Relaxed surfaces of HgInSbTe (R3m)

Miller indices refer to the conventional cell with roughly a = 4.6 Å, c = 22.9 Å. A slab's termination, or an adsorbate's site, needn't be the most stable one. Unless it was free, the lattice is the bulk crystal's, which may come from another functional.

A (11-20) slab (7 Hg, 7 In, 7 Sb and 7 Te atoms), relaxed in r2SCAN+rVV10:
28
Lattice="8.0064 0 0 -2.6557 7.5323 0 0 0 28.1735" pbc="T T F"
Sb 2.762 0.803 6.821
Te 5.165 4.709 6.984
In 2.822 3.426 7.756
Hg -2.297 7.446 7.763
In 3.822 0.038 9.328
Hg 6.527 3.819 9.29
Sb 1.121 4.743 9.519
Te 6.492 0.961 9.574
Sb 2.593 0.943 11.736
Te 5.136 4.681 11.738
In 2.452 3.758 11.81
Hg 0.02 0 11.86
In 3.851 0.013 14.087
Te 6.517 0.953 14.087
Hg 6.553 3.839 14.087
Sb 1.152 4.732 14.087
Hg 0.02 0 16.314
Sb 2.593 0.943 16.437
In 2.452 3.758 16.364
Te 5.136 4.681 16.435
Te 6.492 0.961 18.599
Sb 1.121 4.743 18.655
In 3.822 0.038 18.845
Hg 6.527 3.819 18.883
In 2.822 3.426 20.417
Hg -2.297 7.446 20.41
Te 5.165 4.709 21.19
Sb 2.762 0.803 21.353

A (01-18) slab (7 Hg, 7 In, 7 Sb and 7 Te atoms), relaxed in r2SCAN+rVV10 with the first 12 atoms held:
28
Lattice="4.6112 0 0 0 13.0544 0 0 0 28.3094" pbc="T T F"
Te 0 1.598 11.79
Sb 0 8.154 11.831
In 2.306 9.758 11.792
Hg 2.306 3.308 11.9
Sb 2.306 4.897 14.141
In 0 6.501 14.101
Te 2.306 11.395 14.099
Hg 0 0.05 14.21
In 2.306 3.243 16.411
Te 0 8.137 16.409
Sb 0 1.639 16.451
Hg 2.306 9.847 16.52
Te 0 7.927 6.896
Sb 0 1.478 7.002
Hg 2.306 9.308 7.729
In 2.306 2.789 7.889
Hg 0 6.783 9.436
In 0 13.022 9.407
Sb 2.306 11.398 9.517
Te 2.306 4.984 9.571
Te 2.306 5.007 18.645
In 0 13.031 18.734
Sb 2.306 11.422 18.777
Hg 0 6.824 18.97
Hg 2.306 2.83 20.33
In 2.306 9.315 20.625
Te 0 1.486 21.159
Sb 0 7.952 21.477

A (01-15) slab (5 Hg, 5 In, 5 Sb and 5 Te atoms), relaxed in r2SCAN+rVV10 with the first 8 atoms held:
20
Lattice="4.6112 0 0 2.3056 10.0654 0 0 0 28.1937" pbc="T T F"
Hg 4.611 9.571 11.752
Te 2.306 7.882 12.037
In 4.611 3.119 13.161
Sb 2.306 1.567 13.568
Hg 2.306 6.931 14.747
Te 4.611 5.241 15.032
In 2.306 0.478 16.157
Sb 2.306 8.992 16.564
Sb 2.306 6.484 7.259
In 4.611 7.963 7.746
Te 2.306 0.437 8.857
Hg 4.611 2.024 9.278
In 2.306 5.865 10.047
Sb 4.611 4.351 10.623
Te 2.306 2.763 17.798
Hg 4.611 4.591 17.978
In 2.306 7.802 19.195
Hg 2.306 1.022 19.962
Sb 4.611 6.368 19.995
Te 2.306 10.025 21.056

A (10-14) slab (10 Hg, 10 In, 10 Sb and 10 Te atoms), relaxed in r2SCAN+rVV10 with the first 20 atoms held:
40
Lattice="9.2393 0 0 0 9.2223 0 0 0 30.7346" pbc="T T F"
Te 2.19 0 12.143
Sb 6.851 0 12.114
Te 2.19 4.611 12.143
Sb 6.851 4.611 12.114
Hg 4.606 0 13.697
Hg 4.606 4.611 13.697
In 9.117 0 13.774
In 9.117 4.611 13.774
Te 4.491 2.306 15.407
Sb 9.152 2.306 15.378
Te 4.491 6.917 15.407
Sb 9.152 6.917 15.378
In 2.179 2.306 17.037
Hg 6.907 2.306 16.961
In 2.179 6.917 17.037
Hg 6.907 6.917 16.961
Sb 2.214 0 18.641
Sb 2.214 4.611 18.641
Te 6.792 0 18.671
Te 6.792 4.611 18.671
Sb 4.578 1.911 8.647
In 4.555 4.612 8.584
Sb 4.579 7.313 8.647
Hg 9.196 0.001 8.728
Te 9.144 2.627 8.867
Te 9.146 6.597 8.863
Hg 2.489 2.329 10.442
Hg 2.489 6.893 10.441
In 6.76 2.31 10.489
In 6.762 6.912 10.489
Hg 9.235 0.223 20.23
Hg 9.235 4.39 20.23
In 4.466 0.087 20.355
In 4.466 4.525 20.355
In 6.958 6.915 21.819
Te 0.343 6.917 21.934
Sb 4.289 6.917 21.998
Sb 4.778 2.306 22.117
Te 8.651 2.306 22.076
Hg 2.108 2.306 22.26
